Relaxed structures: Fm-3m NdTe(100) on P63/mmc MoTe2(0001)

5 cells of NdTe(100) on 9 of MoTe2(0001), with [001] along [1-100]; the film is strained by +0.7% and −3.1% in the plane and +0.5% along its normal. The learned potential PET-MAD placed the film on the substrate, for up to three pairs of terminations. DFT then relaxed up to 6 Å on each side of the interface, with the rest of the substrate held and the rest of the film rigid, and the same atoms of each slab alone.

The interface (36 Mo, 20 Nd and 92 Te atoms), relaxed in r2SCAN+rVV10:
148
Lattice="0 6.1415 0 -15.9562 -3.0708 0 0 0 51.2" pbc="T T F"
Te -14.188 -2.047 6.504
Te -10.642 -2.047 6.504
Te -12.415 1.024 6.504
Te -8.87 1.024 6.504
Te -5.324 1.024 6.504
Te -1.778 1.024 6.504
Te -7.097 4.094 6.504
Te -3.551 4.094 6.504
Te -0.005 4.094 6.504
Mo -12.417 -1.023 8.293
Mo -8.871 -1.023 8.293
Mo -5.326 -1.023 8.293
Mo -14.19 2.048 8.293
Mo -10.644 2.048 8.293
Mo -7.099 2.048 8.293
Mo -3.553 2.048 8.293
Mo -0.007 2.048 8.293
Mo -1.78 5.119 8.293
Te -14.189 -2.047 10.087
Te -10.643 -2.047 10.087
Te -12.416 1.023 10.087
Te -8.87 1.024 10.087
Te -5.325 1.024 10.087
Te -1.779 1.024 10.087
Te -7.098 4.094 10.087
Te -3.552 4.094 10.087
Te -0.006 4.094 10.087
Te -12.41 -1.024 13.565
Te -8.865 -1.024 13.565
Te -5.319 -1.024 13.565
Te -14.183 2.047 13.565
Te -10.638 2.047 13.565
Te -7.092 2.047 13.565
Te -3.546 2.047 13.565
Te 0 2.047 13.565
Te -1.773 5.118 13.565
Mo -14.183 -2.047 15.36
Mo -10.638 -2.047 15.36
Mo -12.41 1.024 15.36
Mo -8.865 1.024 15.36
Mo -5.319 1.024 15.36
Mo -1.773 1.024 15.36
Mo -7.092 4.094 15.36
Mo -3.546 4.094 15.36
Mo 0 4.094 15.36
Te -12.41 -1.024 17.156
Te -8.865 -1.024 17.156
Te -5.319 -1.024 17.156
Te -14.183 2.047 17.156
Te -10.638 2.047 17.156
Te -7.092 2.047 17.156
Te -3.546 2.047 17.156
Te 0 2.047 17.156
Te -1.773 5.118 17.156
Te -14.183 -2.047 20.685
Te -10.638 -2.047 20.685
Te -12.41 1.024 20.685
Te -8.865 1.024 20.685
Te -5.319 1.024 20.685
Te -1.773 1.024 20.685
Te -7.092 4.094 20.685
Te -3.546 4.094 20.685
Te 0 4.094 20.685
Mo -12.41 -1.024 22.48
Mo -8.865 -1.024 22.48
Mo -5.319 -1.024 22.48
Mo -14.183 2.047 22.48
Mo -10.638 2.047 22.48
Mo -7.092 2.047 22.48
Mo -3.546 2.047 22.48
Mo 0 2.047 22.48
Mo -1.773 5.118 22.48
Te -14.183 -2.047 24.275
Te -10.638 -2.047 24.275
Te -12.41 1.024 24.275
Te -8.865 1.024 24.275
Te -5.319 1.024 24.275
Te -1.773 1.024 24.275
Te -7.092 4.094 24.275
Te -3.546 4.094 24.275
Te 0 4.094 24.275
Te -15.927 -1.052 27.717
Te -10.651 2.02 27.704
Te -7.079 2.013 27.704
Te -1.787 5.096 27.724
Te -12.397 -1.037 27.781
Te -5.327 5.1 27.772
Te -8.864 -0.984 27.916
Te -14.167 2.009 27.89
Te -3.552 2.004 27.871
Mo -14.196 -1.979 29.599
Mo -12.282 0.979 29.625
Mo -5.427 0.978 29.614
Mo -1.646 0.959 29.553
Mo -8.868 1.295 29.572
Mo -10.736 3.95 29.584
Mo -6.989 3.947 29.577
Mo -0.12 4.003 29.555
Mo -3.531 4.147 29.584
Te -8.858 -0.954 31.165
Te -14.203 1.988 31.283
Te -3.527 1.994 31.29
Te -12.402 -1.077 31.404
Te -15.952 -1.016 31.438
Te -5.318 5.062 31.388
Te -1.778 5.126 31.408
Te -7.014 2.083 31.545
Te -10.699 2.089 31.558
Nd -8.829 0.754 33.892
Nd -15.275 0.743 34.128
Nd -2.344 0.751 34.083
Nd -11.971 3.779 34.37
Nd -5.655 3.775 34.361
Te -15.156 -2.347 34.803
Te -12.034 0.707 34.811
Te -5.597 0.704 34.799
Te -8.813 3.832 34.774
Te -2.47 3.803 34.801
Te -15.194 0.708 37.751
Te -8.812 0.711 37.76
Te -2.429 0.71 37.751
Te -12.004 3.776 37.791
Te -5.619 3.776 37.787
Nd -15.195 -2.364 37.937
Nd -12 0.706 37.936
Nd -5.622 0.706 37.931
Nd -8.81 3.779 37.923
Nd -2.429 3.78 37.936
Te -15.197 -2.367 40.981
Te -12.005 0.704 40.981
Te -5.623 0.704 40.981
Te -8.814 3.775 40.981
Te -2.432 3.775 40.981
Nd -15.197 0.704 41.199
Nd -8.814 0.704 41.199
Nd -2.432 0.704 41.199
Nd -12.006 3.775 41.199
Nd -5.623 3.775 41.199
Nd -15.201 -2.359 44.082
Nd -12.009 0.712 44.082
Nd -5.627 0.712 44.082
Nd -8.818 3.782 44.082
Nd -2.436 3.782 44.082
Te -15.2 0.711 44.584
Te -8.817 0.711 44.584
Te -2.435 0.711 44.584
Te -12.009 3.782 44.584
Te -5.626 3.782 44.584

The strained slab of Fm-3m NdTe(100) alone (20 Nd and 20 Te atoms), relaxed in r2SCAN+rVV10:
40
Lattice="0 6.1415 0 -15.9562 -3.0708 0 0 0 24" pbc="T T F"
Te -15.184 -2.424 6.89
Te -11.994 0.647 6.89
Te -5.611 0.647 6.89
Te -8.802 3.717 6.89
Te -2.42 3.718 6.89
Nd -15.185 0.647 7.492
Nd -8.802 0.647 7.492
Nd -2.419 0.647 7.492
Nd -11.993 3.717 7.492
Nd -5.611 3.717 7.492
Nd -15.184 -2.425 10.122
Nd -11.992 0.646 10.121
Nd -5.61 0.646 10.121
Nd -8.802 3.716 10.121
Nd -2.418 3.716 10.121
Te -15.184 0.646 10.576
Te -8.801 0.646 10.576
Te -2.419 0.646 10.576
Te -11.993 3.717 10.576
Te -5.61 3.717 10.576
Te -15.186 -2.428 13.531
Te -11.995 0.643 13.531
Te -5.612 0.643 13.531
Te -8.804 3.714 13.531
Te -2.421 3.714 13.531
Nd -15.186 0.643 13.749
Nd -8.804 0.643 13.749
Nd -2.421 0.643 13.749
Nd -11.995 3.714 13.749
Nd -5.613 3.714 13.749
Nd -15.19 -2.42 16.633
Nd -11.999 0.651 16.633
Nd -5.616 0.651 16.633
Nd -8.808 3.722 16.633
Nd -2.425 3.722 16.633
Te -15.189 0.65 17.134
Te -8.807 0.65 17.134
Te -2.424 0.65 17.134
Te -11.998 3.721 17.134
Te -5.616 3.721 17.134
